Relaxed surfaces of Tc2Fe (I4/mmm)

Miller indices refer to the conventional cell with roughly a = 3.0 Å, c = 8.7 Å. A slab's termination, or an adsorbate's site, needn't be the most stable one. Unless it was free, the lattice is the bulk crystal's, which may come from another functional.

A (103) slab (4 Fe and 8 Tc atoms, net moment 10.8 μB), relaxed in RPBE:
12
Lattice="3.0677 0 0 -1.5338 6.4005 0 0 0 20.8631" pbc="T T F"
Fe 1.534 2.153 7.115
Tc 0 0.046 7.287
Tc 0 4.326 7.413
Tc 0 1.858 9.331
Fe 0 6.12 9.269
Tc 1.534 3.994 9.471
Tc 1.534 6.169 11.392
Tc 1.534 1.905 11.532
Fe 0 4.043 11.594
Tc 0 5.838 13.45
Tc 1.534 3.717 13.576
Fe 0 1.61 13.748

A (103) slab (8 Fe and 16 Tc atoms, net moment 21.5 μB), relaxed in RPBE with the first 12 atoms held:
24
Lattice="6.1354 0 0 -1.5338 6.4005 0 0 0 20.8631" pbc="T T F"
Fe 1.534 2.153 5.865
Fe 4.602 2.153 5.865
Tc 0 0.046 6.037
Tc 3.068 0.046 6.037
Tc 0 4.326 6.163
Tc 3.068 4.326 6.163
Fe 0 6.12 8.019
Fe 3.068 6.12 8.019
Tc 0 1.858 8.081
Tc 3.068 1.858 8.081
Tc 1.534 3.994 8.221
Tc 4.602 3.994 8.221
Tc 1.536 6.164 10.139
Tc 4.601 6.161 10.14
Tc 1.533 1.897 10.279
Tc 4.603 1.901 10.278
Fe 0.002 4.04 10.342
Fe 3.067 4.035 10.341
Tc 0 5.821 12.198
Tc 3.065 5.822 12.197
Tc 1.537 3.704 12.324
Tc 4.604 3.703 12.321
Fe 0.001 1.596 12.494
Fe 3.068 1.595 12.495
